Relaxed structures from a DFT study of these cases:
- the reaction O-H* + Ru(EtCp)2 → O-Ru(EtCp)* + EtCpH (Ru(EtCp)2 = bis(ethylcyclopentadienyl)ruthenium) at a full inhibitor layer of acetic acid (bound by AcOH + OH* → C2H3O2* + H2O; 3.4 per nm²), less one molecule per cell, on amorphous SiO2 with 4.1 OH per nm²
- bis(ethylcyclopentadienyl)ruthenium adsorbed on a full inhibitor layer of acetic acid (bound by AcOH + OH* → C2H3O2* + H2O; 3.4 per nm²), less one molecule per cell, on amorphous SiO2 with 4.1 OH per nm²
- the reaction [C2H3O2]* + Ru(EtCp)2 → EtCp* + [C2H3O2]Ru(EtCp) (Ru(EtCp)2 = bis(ethylcyclopentadienyl)ruthenium) at a full inhibitor layer of acetic acid (bound by AcOH + OH* → C2H3O2* + H2O; 3.4 per nm²), less one molecule per cell, on amorphous SiO2 with 4.1 OH per nm²
- the reaction [C2H3O2]* + Ru(EtCp)2 → EtCp* + [C2H3O2]Ru(EtCp) (Ru(EtCp)2 = bis(ethylcyclopentadienyl)ruthenium) at a full inhibitor layer of acetic acid (bound by AcOH + OH* → C2H3O2* + H2O; 3.4 per nm²) on amorphous SiO2 with 4.1 OH per nm²
- the reaction O-H* + Ru(EtCp)2 → O-Ru(EtCp)* + EtCpH (Ru(EtCp)2 = bis(ethylcyclopentadienyl)ruthenium) at a full inhibitor layer of acetic acid (bound by AcOH + OH* → C2H3O2* + H2O; 3.4 per nm²) on amorphous SiO2 with 4.1 OH per nm²
- bis(ethylcyclopentadienyl)ruthenium adsorbed on a full inhibitor layer of acetic acid (bound by AcOH + OH* → C2H3O2* + H2O; 3.4 per nm²) on amorphous SiO2 with 4.1 OH per nm²

They can include metastable forms and reference structures, such as a clean host or a free molecule. Learned potentials proposed many of the starting structures, and made any amorphous part.

A slab (C8H20O64Si29), relaxed in r2SCAN+rVV10 with the first 34 atoms held:
121
Lattice="12.0481 0 0 -0.1842 12.0409 0 0 0 27.5" pbc="T T F"
H 6.495 8.504 6
H 1.397 2.37 6.221
H 5.891 4.253 6.189
H 11.44 11.547 6.235
O 0.269 11.591 6.618
O 0.771 2.226 6.933
O 8.161 3.645 7.092
H 10.633 4.226 7.212
Si 6.606 3.958 7.436
Si 6.571 8.685 7.449
Si 0.771 0.764 7.654
O 7.192 10.182 7.743
H 2.94 4.14 7.884
Si 9.444 3.98 8.027
O 5.941 2.668 8.148
O 7.549 7.546 8.092
O 5.076 8.57 8.086
O 2.237 0.405 8.21
O 6.488 5.182 8.481
O 9.145 0.083 8.704
O 11.695 0.874 8.784
O 9.067 5.368 8.81
O 3.884 10.753 8.875
O 9.703 2.679 8.951
Si 7.654 6.183 8.968
Si 7.948 10.878 9
Si 3.326 0.06 9.347
Si 10.2 1.178 9.301
Si 4.285 9.267 9.312
O 8.806 9.659 9.647
O 2.968 8.441 9.835
O 6.863 11.426 10.101
O 5.329 9.28 10.562
O 2.308 11.819 10.685
Si 3.01 4.296 9.326
O 3.031 5.893 9.446
O 4.47 1.161 9.657
Si 5.353 2.515 9.656
O 4.374 3.743 9.99
O 1.796 3.603 10.146
O 7.314 6.454 10.523
Si 2.863 7.017 10.56
O 6.531 2.629 10.767
O 10.323 1.096 10.905
O 1.411 6.788 11.246
Si 9.199 9.48 11.22
O 11.718 3.278 11.524
O 10.673 10.023 11.52
O 4.14 7.026 11.574
O 9.02 3.178 11.747
Si 1.285 3.312 11.66
O 9.011 7.965 11.737
Si 7.098 11.475 11.713
Si 10.437 2.375 11.91
Si 4.973 8.397 11.916
Si 7.585 2.451 11.977
Si 7.674 7.077 11.963
Si 1.993 0.284 12.135
O 7.891 0.87 12.09
O 8.177 10.362 12.093
O 1.949 1.921 12.205
O 0.311 11.812 12.364
O 6.406 7.947 12.523
O 1.684 4.58 12.628
Si 1.161 6.125 12.705
O 5.861 11.226 12.731
Si 11.381 10.634 12.841
O 3.977 9.229 12.879
O 7.99 5.931 13.048
O 11.678 6.165 13.259
O 2.738 11.596 13.252
O 10.711 1.862 13.397
O 0.173 9.37 13.413
O 7.034 2.849 13.452
O 1.909 7.184 13.7
O 10.333 11.304 13.897
Si 3.343 10.262 13.959
H 5.599 4.816 14.086
H 5.031 6.458 14.342
Si 1.115 8.464 14.366
Si 5.895 11.332 14.373
Si 10.29 0.774 14.512
Si 8.508 5.703 14.559
O 9.081 4.208 14.701
O 6.149 0.83 14.781
Si 7.328 1.924 14.771
C 5.172 5.492 14.829
Si 11.295 6.451 14.824
O 8.73 1.128 14.858
O 9.717 6.741 14.928
O 2.261 9.472 14.884
O 7.169 10.431 14.906
O 4.528 10.715 14.944
H 4.214 5.113 15.176
O 0.082 7.735 15.402
H 9.188 3.888 15.632
O 11.77 5.089 15.601
O 7.369 6.064 15.671
H 9.471 9.628 15.716
O 11.212 0.863 15.817
C 6.098 5.657 15.991
O 7.03 2.807 16.12
H 11.426 1.725 16.213
C 7.594 10.5 16.206
H 8.304 8.52 16.41
C 8.697 9.537 16.478
C 11.647 4.546 16.838
O 11.881 3.377 16.994
O 7.096 11.258 16.996
O 5.808 5.513 17.143
C 7.748 3.002 17.245
O 8.9 3.385 17.198
H 9.105 9.712 17.469
H 10.217 5.861 17.686
C 11.222 5.493 17.912
H 11.89 6.356 17.939
H 6.685 1.677 18.48
C 6.981 2.728 18.483
H 6.072 3.33 18.469
H 11.208 4.985 18.871
H 7.582 2.957 19.358

A slab (C22H38O64RuSi29), relaxed in r2SCAN+rVV10 with the first 34 atoms held:
154
Lattice="12.0481 0 0 -0.1842 12.0409 0 0 0 30" pbc="T T F"
H 6.495 8.504 6
H 1.397 2.37 6.221
H 5.891 4.253 6.189
H 11.44 11.547 6.235
O 0.269 11.591 6.618
O 0.771 2.226 6.933
O 8.161 3.645 7.092
H 10.633 4.226 7.212
Si 6.606 3.958 7.436
Si 6.571 8.685 7.449
Si 0.771 0.764 7.654
O 7.192 10.182 7.744
H 2.94 4.14 7.884
Si 9.444 3.98 8.027
O 5.941 2.668 8.148
O 7.549 7.546 8.092
O 5.076 8.57 8.086
O 2.237 0.405 8.21
O 6.488 5.182 8.481
O 9.145 0.083 8.704
O 11.695 0.874 8.784
O 9.067 5.368 8.81
O 3.884 10.753 8.875
O 9.703 2.679 8.951
Si 7.654 6.183 8.968
Si 7.948 10.878 9.001
Si 3.326 0.06 9.346
Si 10.2 1.178 9.301
Si 4.285 9.267 9.312
O 8.806 9.659 9.647
O 2.968 8.441 9.835
O 6.863 11.426 10.101
O 5.329 9.28 10.562
O 2.308 11.819 10.685
Si 2.993 4.306 9.332
O 2.972 5.9 9.492
O 4.47 1.167 9.664
Si 5.355 2.525 9.662
O 4.364 3.751 9.984
O 1.777 3.614 10.151
O 7.292 6.482 10.508
Si 2.834 7.034 10.603
O 6.533 2.663 10.781
O 10.34 1.092 10.907
Si 9.21 9.488 11.215
O 1.412 6.814 11.366
O 10.693 10.026 11.475
O 11.744 3.255 11.602
O 4.134 7.038 11.593
Si 1.309 3.322 11.677
O 9.014 7.971 11.731
Si 7.109 11.481 11.712
O 9.061 3.159 11.767
Si 7.665 7.1 11.942
Si 4.975 8.406 11.919
Si 10.465 2.33 11.966
Si 7.61 2.465 11.977
Si 2.013 0.305 12.121
O 7.89 0.881 12.067
O 8.192 10.371 12.092
O 2.014 1.937 12.181
O 0.323 11.859 12.348
O 6.41 7.972 12.526
O 1.733 4.579 12.656
O 5.881 11.245 12.75
Si 1.199 6.113 12.826
Si 11.418 10.639 12.788
O 3.987 9.239 12.888
O 7.944 5.917 12.993
O 2.763 11.616 13.232
O 0.302 9.389 13.261
O 10.742 1.789 13.445
O 7.096 2.856 13.474
O 11.758 6.05 13.498
O 1.932 7.198 13.81
Si 3.359 10.288 13.948
O 10.375 11.239 13.87
H 5.638 4.778 14.022
Si 1.134 8.534 14.348
H 1.068 1.162 14.366
H 5.042 6.392 14.375
Si 5.903 11.373 14.387
Si 8.553 5.731 14.47
Si 10.339 0.692 14.595
O 9.297 4.311 14.551
O 6.141 0.874 14.809
O 8.73 1.022 14.803
Si 7.391 1.897 14.769
C 5.213 5.404 14.808
O 9.639 6.917 14.783
Si 11.218 6.618 14.936
O 2.27 9.54 14.897
O 4.533 10.749 14.947
O 7.16 10.47 14.954
C 1.564 1.673 15.169
H 0.436 3.62 15.229
H 4.269 4.99 15.154
O 0.001 7.959 15.367
H 9.433 3.952 15.463
O 7.425 5.937 15.641
C 1.185 2.972 15.651
H 3.067 0.184 15.896
O 11.101 0.751 15.947
H 9.512 9.814 15.851
C 2.565 1.131 15.997
C 6.158 5.531 15.958
O 7.219 2.789 16.14
O 11.508 5.542 16.14
H 8.353 8.597 16.349
C 7.567 10.557 16.253
C 8.687 9.619 16.539
C 1.964 3.214 16.812
C 2.817 2.081 17.038
O 9.159 3.485 17.013
O 7.049 11.311 17.038
Ru 0.687 1.445 17.146
O 5.878 5.355 17.112
C 8.043 3.037 17.174
H 11.714 10.082 17.174
H 1.889 4.09 17.436
H 4.855 2.136 17.463
C 11.276 5.65 17.491
H 9.194 6.134 17.465
H 10.266 7.532 17.496
H 9.008 9.732 17.571
H 10.109 0.053 17.795
H 1.287 10.245 17.82
C 10.124 6.521 17.884
C 3.931 1.953 18.026
C 0.228 10.342 18.077
O -0.075 5.055 18.26
H 4.003 0.913 18.359
C -0.065 11.761 18.438
H 7.099 1.715 18.523
C 7.434 2.754 18.497
C 10.767 0.281 18.632
H 10.458 2.57 18.625
H 6.557 3.395 18.605
C 11.145 1.742 18.696
H 3.912 3.944 18.886
H 0.144 8.343 18.935
H 10.057 6.555 18.967
C 1.035 0.591 19.081
C 0.39 1.865 19.236
C 3.865 2.904 19.213
C -0.119 9.367 19.206
H 8.146 2.953 19.293
H 2.051 0.35 19.364
H 10.862 9.393 19.441
H 0.822 2.769 19.637
H 10.108 11.965 19.562
H 2.95 2.768 19.788
H 4.703 2.73 19.889
H 0.425 9.622 20.117

A slab (C15H28O64RuSi29), relaxed in r2SCAN+rVV10 with the first 34 atoms held:
137
Lattice="12.0481 0 0 -0.1842 12.0409 0 0 0 30" pbc="T T F"
H 6.495 8.504 6
H 1.397 2.37 6.221
H 5.891 4.253 6.189
H 11.44 11.547 6.235
O 0.269 11.591 6.618
O 0.771 2.226 6.933
O 8.161 3.645 7.092
H 10.633 4.226 7.212
Si 6.606 3.958 7.436
Si 6.571 8.685 7.449
Si 0.771 0.764 7.654
O 7.192 10.182 7.744
H 2.94 4.14 7.884
Si 9.444 3.98 8.027
O 5.941 2.668 8.148
O 7.549 7.546 8.092
O 5.076 8.57 8.086
O 2.237 0.405 8.21
O 6.488 5.182 8.481
O 9.145 0.083 8.704
O 11.695 0.874 8.784
O 9.067 5.368 8.81
O 3.884 10.753 8.875
O 9.703 2.679 8.951
Si 7.654 6.183 8.968
Si 7.948 10.878 9.001
Si 3.326 0.06 9.346
Si 10.2 1.178 9.301
Si 4.285 9.267 9.312
O 8.806 9.659 9.647
O 2.968 8.441 9.835
O 6.863 11.426 10.101
O 5.329 9.28 10.562
O 2.308 11.819 10.685
Si 3.007 4.298 9.327
O 3.014 5.895 9.449
O 4.467 1.165 9.658
Si 5.352 2.518 9.654
O 4.374 3.748 9.987
O 1.799 3.603 10.151
O 7.317 6.457 10.523
Si 2.854 7.018 10.564
O 6.533 2.637 10.757
O 10.321 1.097 10.904
Si 9.195 9.495 11.228
O 1.405 6.786 11.263
O 11.725 3.27 11.522
O 4.138 7.021 11.571
O 10.65 10.066 11.562
O 9.023 3.185 11.733
Si 1.287 3.309 11.664
O 9.017 7.973 11.736
Si 7.091 11.482 11.713
Si 10.436 2.372 11.915
Si 4.978 8.39 11.91
Si 7.589 2.459 11.965
Si 7.683 7.081 11.959
Si 1.994 0.287 12.132
O 7.882 0.877 12.084
O 8.157 10.358 12.098
O 1.973 1.926 12.211
O 0.309 11.84 12.369
O 6.409 7.942 12.521
O 1.687 4.577 12.64
Si 1.157 6.119 12.723
O 5.85 11.23 12.727
O 3.978 9.216 12.873
Si 11.36 10.69 12.882
O 7.997 5.929 13.041
O 2.743 11.589 13.243
O 11.681 6.128 13.309
O 10.693 1.889 13.404
O 7.028 2.87 13.432
O 0.165 9.412 13.427
O 1.891 7.198 13.708
Si 3.355 10.256 13.946
H 5.658 4.85 13.981
O 10.365 11.376 13.967
H 4.984 6.45 14.259
Si 1.101 8.487 14.36
Si 5.89 11.349 14.367
Si 10.304 0.869 14.607
Si 8.485 5.728 14.565
C 5.172 5.481 14.726
O 6.111 0.853 14.754
Si 7.301 1.942 14.754
H 2.838 2.038 14.75
O 9.065 4.243 14.767
Si 11.265 6.49 14.846
O 8.692 1.147 14.854
O 9.687 6.786 14.915
O 2.269 9.473 14.88
O 7.177 10.474 14.913
O 4.535 10.704 14.938
H 4.226 5.041 15.031
O 0.063 7.773 15.402
H 9.099 3.923 15.704
O 11.708 5.171 15.737
O 7.322 6.106 15.651
H 1.846 11.678 15.733
C 2.632 1.804 15.785
H 9.53 9.85 15.793
O 11.106 1.147 15.918
C 6.046 5.679 15.922
O 6.944 2.853 16.071
C 7.573 10.557 16.219
C 2.228 0.529 16.301
H 8.416 8.622 16.368
C 8.728 9.66 16.507
Ru 0.755 1.977 16.688
H 3.02 3.766 16.824
C 2.736 2.725 16.886
C 11.379 4.764 16.97
O 7.017 11.278 17.006
O 5.705 5.545 17.062
C 7.572 3.039 17.247
H 1.012 10.038 17.246
O 8.7 3.483 17.29
O 11.642 3.627 17.315
H 9.71 5.967 17.51
H 9.071 9.816 17.526
H 11.663 11.096 17.492
C 2.016 0.67 17.712
C 10.718 5.749 17.873
H 11.278 6.686 17.884
C 0.458 10.612 17.991
C 2.355 2.031 18.068
H 5.781 3.194 18.34
H 6.533 1.602 18.369
C 6.737 2.675 18.418
H 0.074 9.909 18.731
C 1.355 11.655 18.652
H 10.642 5.333 18.873
H 2.278 2.453 19.059
H 2.231 11.165 19.095
H 7.244 2.928 19.343
H 1.008 0.099 19.478

A slab (C8H20O64Si29), relaxed in r2SCAN+rVV10 with the first 34 atoms held:
121
Lattice="12.0481 0 0 -0.1842 12.0409 0 0 0 27.5" pbc="T T F"
H 6.495 8.504 6
H 1.397 2.37 6.221
H 5.891 4.253 6.189
H 11.44 11.547 6.235
O 0.269 11.591 6.618
O 0.771 2.226 6.933
O 8.161 3.645 7.092
H 10.633 4.226 7.212
Si 6.606 3.958 7.436
Si 6.571 8.685 7.449
Si 0.771 0.764 7.654
O 7.192 10.182 7.743
H 2.94 4.14 7.884
Si 9.444 3.98 8.027
O 5.941 2.668 8.148
O 7.549 7.546 8.092
O 5.076 8.57 8.086
O 2.237 0.405 8.21
O 6.488 5.182 8.481
O 9.145 0.083 8.704
O 11.695 0.874 8.784
O 9.067 5.368 8.81
O 3.884 10.753 8.875
O 9.703 2.679 8.951
Si 7.654 6.183 8.968
Si 7.948 10.878 9
Si 3.326 0.06 9.347
Si 10.2 1.178 9.301
Si 4.285 9.267 9.312
O 8.806 9.659 9.647
O 2.968 8.441 9.835
O 6.863 11.426 10.101
O 5.329 9.28 10.562
O 2.308 11.819 10.685
Si 3.01 4.298 9.33
O 3.005 5.891 9.486
O 4.477 1.164 9.667
Si 5.361 2.521 9.661
O 4.38 3.748 9.99
O 1.801 3.567 10.127
O 7.324 6.444 10.524
Si 2.839 7.028 10.593
O 6.56 2.666 10.766
O 10.335 1.08 10.902
Si 9.201 9.481 11.218
O 1.406 6.782 11.313
O 10.682 10.016 11.492
O 11.754 3.253 11.563
O 4.124 7.051 11.6
Si 1.329 3.307 11.658
O 9.017 7.967 11.733
Si 7.107 11.485 11.714
Si 10.503 2.314 11.935
O 9.083 3.162 11.856
Si 4.965 8.417 11.926
O 7.926 0.881 12.026
Si 7.604 2.451 11.98
Si 7.665 7.098 11.956
Si 2.006 0.288 12.134
O 8.181 10.366 12.101
O 1.982 1.918 12.21
O 0.318 11.818 12.337
O 6.414 7.987 12.482
O 1.761 4.567 12.602
Si 1.225 6.098 12.792
Si 11.43 10.601 12.8
O 5.892 11.316 12.776
O 4.006 9.283 12.89
O 7.936 5.976 13.072
O 0.256 9.352 13.332
O 2.74 11.618 13.261
O 10.781 1.781 13.419
O 11.76 6.055 13.404
O 7.064 2.843 13.466
H 9.311 3.907 13.606
O 1.971 7.223 13.711
O 10.394 11.23 13.892
Si 3.357 10.294 13.977
H 5.575 4.737 14.228
H 5.327 6.479 14.184
Si 1.16 8.482 14.36
Si 5.891 11.404 14.419
Si 10.268 0.678 14.496
O 9.255 4.243 14.512
Si 8.557 5.708 14.539
O 8.699 1.037 14.699
Si 7.374 1.934 14.797
C 5.253 5.596 14.819
O 6.144 0.895 14.898
Si 11.303 6.497 14.916
O 9.718 6.796 14.895
O 2.274 9.515 14.902
O 4.515 10.8 14.968
H 4.225 5.47 15.15
O 7.173 10.646 15.107
O 6.436 8.529 15.234
O 0.093 7.812 15.392
O 1.599 4.941 15.451
C 7.231 9.364 15.57
O 7.492 5.796 15.754
O 11.015 0.809 15.914
O 11.522 5.303 16.043
C 6.139 5.799 16.001
H 9.31 9.385 15.989
O 7.282 2.852 16.152
C 0.662 4.665 16.163
H 10.509 1.376 16.522
C 8.373 9.182 16.512
H 0.415 2.655 16.707
H 8.374 8.169 16.904
O 5.771 5.951 17.13
O 9.215 2.442 17.245
C 8.1 2.905 17.236
C 0.661 3.599 17.203
H 8.292 9.911 17.32
H 1.658 3.506 17.626
H 11.961 3.784 17.969
H 7.353 4.658 18.155
C 7.463 3.596 18.389
H 6.453 3.218 18.543
H 8.073 3.464 19.277

A slab (C22H38O64RuSi29), relaxed in r2SCAN+rVV10 with the first 34 atoms held:
154
Lattice="12.0481 0 0 -0.1842 12.0409 0 0 0 30" pbc="T T F"
H 6.495 8.504 6
H 1.397 2.37 6.221
H 5.891 4.253 6.189
H 11.44 11.547 6.235
O 0.269 11.591 6.618
O 0.771 2.226 6.933
O 8.161 3.645 7.092
H 10.633 4.226 7.212
Si 6.606 3.958 7.436
Si 6.571 8.685 7.449
Si 0.771 0.764 7.654
O 7.192 10.182 7.744
H 2.94 4.14 7.884
Si 9.444 3.98 8.027
O 5.941 2.668 8.148
O 7.549 7.546 8.092
O 5.076 8.57 8.086
O 2.237 0.405 8.21
O 6.488 5.182 8.481
O 9.145 0.083 8.704
O 11.695 0.874 8.784
O 9.067 5.368 8.81
O 3.884 10.753 8.875
O 9.703 2.679 8.951
Si 7.654 6.183 8.968
Si 7.948 10.878 9.001
Si 3.326 0.06 9.346
Si 10.2 1.178 9.301
Si 4.285 9.267 9.312
O 8.806 9.659 9.647
O 2.968 8.441 9.835
O 6.863 11.426 10.101
O 5.329 9.28 10.562
O 2.308 11.819 10.685
Si 3.011 4.298 9.329
O 3.009 5.893 9.469
O 4.475 1.165 9.666
Si 5.36 2.521 9.658
O 4.381 3.749 9.992
O 1.805 3.571 10.136
O 7.33 6.45 10.53
Si 2.831 7.022 10.582
O 6.567 2.667 10.75
O 10.354 1.096 10.904
Si 9.218 9.496 11.214
O 1.387 6.755 11.282
O 10.699 10.034 11.492
O 11.774 3.265 11.595
O 4.121 7.04 11.587
Si 1.349 3.314 11.674
O 9.029 7.981 11.722
Si 7.112 11.485 11.711
O 9.087 3.175 11.838
Si 10.508 2.331 11.94
Si 4.962 8.404 11.917
O 7.935 0.883 12.009
Si 7.611 2.451 11.962
Si 7.68 7.115 11.956
Si 2.024 0.288 12.143
O 8.195 10.375 12.092
O 2.003 1.921 12.221
O 0.343 11.814 12.377
O 6.412 7.986 12.498
O 1.81 4.579 12.606
Si 1.233 6.107 12.783
Si 11.421 10.613 12.821
O 5.889 11.3 12.756
O 4.006 9.265 12.886
O 7.981 6.03 13.097
O 2.784 11.626 13.258
O 10.751 1.808 13.435
O 7.069 2.848 13.437
O 0.199 9.356 13.396
O 11.841 5.969 13.524
H 9.226 3.907 13.594
O 1.964 7.277 13.643
H 4.311 4.628 13.753
O 10.367 11.26 13.879
Si 3.371 10.287 13.97
Si 1.153 8.483 14.376
Si 5.902 11.405 14.4
Si 10.229 0.696 14.497
O 9.2 4.235 14.505
Si 8.624 5.747 14.553
O 8.651 1.02 14.682
H 4.55 3.124 14.692
C 4.641 4.211 14.703
O 6.089 0.907 14.827
Si 7.332 1.935 14.775
H 5.691 4.457 14.854
O 9.811 6.782 14.933
H 6.435 8.064 14.865
O 2.276 9.528 14.894
O 7.203 10.535 14.92
H 2.047 3.7 15.019
O 4.557 10.734 14.961
H 0.471 3.002 15.105
Si 11.406 6.408 15.071
H 5.112 7.12 15.537
O 0.176 7.779 15.461
H 2.177 1.314 15.574
C 1.326 3.289 15.73
O 3.134 5.812 15.663
O 7.504 5.822 15.731
H 9.053 9.081 15.679
H 10.955 4.262 15.816
C 3.846 4.769 15.831
C 6.005 7.698 15.797
O 10.94 0.799 15.931
O 7.23 2.848 16.12
C 7.652 10.634 16.212
C 11.559 5.038 16.314
C 1.889 2.019 16.36
H 5.716 8.532 16.431
H 10.444 1.366 16.55
C 6.973 6.817 16.511
C 8.851 9.786 16.48
H 9.714 10.448 16.591
C 0.823 4.352 16.692
H 1.139 1.526 16.978
H 2.772 2.222 16.962
O 3.845 4.239 16.98
O 7.114 11.358 17.008
C 7.99 2.851 17.246
H 2.415 8.538 17.214
O 9.098 2.375 17.291
H 8.712 9.27 17.429
C 10.891 5.312 17.631
Ru 2.396 5.722 17.673
H 9.948 5.837 17.739
O 7.255 6.881 17.675
C 2.486 7.82 18.017
C 0.816 4.214 18.104
H 4.706 7.402 18.177
H 6.228 3.384 18.324
H 7.487 4.612 18.273
C 7.305 3.537 18.374
C 3.696 7.222 18.509
H 1.333 3.414 18.625
C 11.63 4.8 18.628
H 0.35 7.563 18.634
C 1.387 7.296 18.756
H 7.722 3.194 19.316
H 3.719 3.513 19.548
C 3.343 6.3 19.546
H 11.358 4.82 19.676
C 1.928 6.36 19.704
H 5.264 5.461 19.76
C 4.313 5.45 20.3
H 1.359 5.78 20.412
C 3.853 4.011 20.509
H 2.906 3.968 21.05
H 4.59 3.452 21.088
H 4.505 5.924 21.27

A slab (C13H26O62Si29), relaxed in r2SCAN+rVV10 with the first 34 atoms held:
130
Lattice="12.0481 0 0 -0.1842 12.0409 0 0 0 30" pbc="T T F"
H 6.495 8.504 6
H 1.397 2.37 6.221
H 5.891 4.253 6.189
H 11.44 11.547 6.235
O 0.269 11.591 6.618
O 0.771 2.226 6.933
O 8.161 3.645 7.092
H 10.633 4.226 7.212
Si 6.606 3.958 7.436
Si 6.571 8.685 7.449
Si 0.771 0.764 7.654
O 7.192 10.182 7.744
H 2.94 4.14 7.884
Si 9.444 3.98 8.027
O 5.941 2.668 8.148
O 7.549 7.546 8.092
O 5.076 8.57 8.086
O 2.237 0.405 8.21
O 6.488 5.182 8.481
O 9.145 0.083 8.704
O 11.695 0.874 8.784
O 9.067 5.368 8.81
O 3.884 10.753 8.875
O 9.703 2.679 8.951
Si 7.654 6.183 8.968
Si 7.948 10.878 9.001
Si 3.326 0.06 9.346
Si 10.2 1.178 9.301
Si 4.285 9.267 9.312
O 8.806 9.659 9.647
O 2.968 8.441 9.835
O 6.863 11.426 10.101
O 5.329 9.28 10.562
O 2.308 11.819 10.685
Si 3.003 4.292 9.332
O 2.966 5.883 9.505
O 4.474 1.167 9.667
Si 5.36 2.523 9.662
O 4.38 3.754 9.988
O 1.802 3.538 10.122
O 7.319 6.443 10.522
Si 2.827 7.034 10.602
O 6.557 2.664 10.77
O 10.336 1.076 10.901
Si 9.208 9.478 11.217
O 1.391 6.818 11.333
O 10.691 10.001 11.497
O 11.753 3.25 11.565
O 4.12 7.048 11.598
Si 1.327 3.295 11.655
O 9.018 7.963 11.725
Si 7.11 11.479 11.714
Si 10.502 2.307 11.937
O 9.082 3.157 11.855
Si 4.963 8.415 11.923
O 7.927 0.877 12.027
Si 7.601 2.445 11.984
Si 7.665 7.1 11.951
Si 2.008 0.277 12.14
O 8.189 10.364 12.099
O 1.978 1.911 12.223
O 0.326 11.796 12.344
O 6.414 7.989 12.476
O 1.77 4.572 12.579
Si 1.207 6.097 12.789
Si 11.441 10.576 12.81
O 5.896 11.303 12.776
O 4.001 9.274 12.887
O 7.928 5.979 13.068
O 0.272 9.324 13.33
O 2.749 11.611 13.265
O 10.784 1.771 13.416
O 7.065 2.833 13.47
O 11.79 5.993 13.479
H 9.299 3.91 13.573
O 1.974 7.168 13.759
O 10.403 11.214 13.895
Si 3.36 10.283 13.982
H 5.519 6.485 14.1
H 5.463 4.738 14.316
Si 1.16 8.457 14.382
Si 5.901 11.394 14.42
Si 10.285 0.666 14.502
O 9.242 4.234 14.484
Si 8.573 5.713 14.525
O 8.717 1.031 14.711
Si 7.387 1.926 14.803
C 5.288 5.696 14.811
O 6.155 0.885 14.895
O 9.738 6.785 14.874
O 2.283 9.494 14.901
H 2.284 4.744 15.039
Si 11.328 6.44 15.018
O 4.527 10.783 14.967
H 4.251 5.777 15.123
O 7.191 10.645 15.102
O 6.495 8.517 15.235
H 1.349 3.309 15.346
O 0.099 7.808 15.416
C 7.281 9.366 15.562
C 1.902 4.112 15.85
O 7.52 5.778 15.759
O 11.075 0.784 15.893
H 3.729 2.952 15.93
H 9.367 9.398 15.941
H 11.041 4.253 16
C 6.174 5.834 16.002
O 7.284 2.837 16.16
C 11.579 5.144 16.339
H 10.675 1.423 16.503
C 8.44 9.2 16.484
C 3.089 3.524 16.605
C 0.956 4.887 16.707
H 8.455 8.192 16.886
O 9.307 2.582 17.128
H 3.699 4.306 17.06
O 5.802 5.961 17.134
C 8.16 2.949 17.2
H 8.374 9.938 17.285
H 2.747 2.855 17.396
C 10.999 5.798 17.554
H 9.965 6.099 17.651
C 1.171 5.412 17.941
H 7.207 4.578 18.162
C 7.531 3.563 18.398
H 2.109 5.391 18.478
C -0.055 5.98 18.453
H 6.63 3.008 18.663
H 8.24 3.566 19.22
H 11.894 6.462 19.416

A molecule (C9H12O2Ru), relaxed in r2SCAN+rVV10:
24
C9H12O2Ru
C -0.194 2.63 -3.613
C -0.12 1.961 -2.281
O 1.007 1.67 -1.764
O -1.181 1.693 -1.631
H -1.119 2.365 -4.12
H 0.676 2.379 -4.215
H -0.196 3.71 -3.45
Ru 0.005 0.903 -0.039
C -1.08 -0.135 1.455
C 0.053 -0.901 1.006
C 0.006 -2.26 0.396
C 0.059 -3.358 1.463
C 1.244 -0.154 1.316
C 0.846 1.093 1.873
C -0.597 1.105 1.959
H -2.115 -0.426 1.355
H -0.91 -2.358 -0.193
H 0.844 -2.373 -0.297
H 0.024 -4.347 1.004
H -0.783 -3.271 2.152
H 0.977 -3.286 2.048
H 2.255 -0.462 1.093
H 1.501 1.901 2.161
H -1.2 1.923 2.324
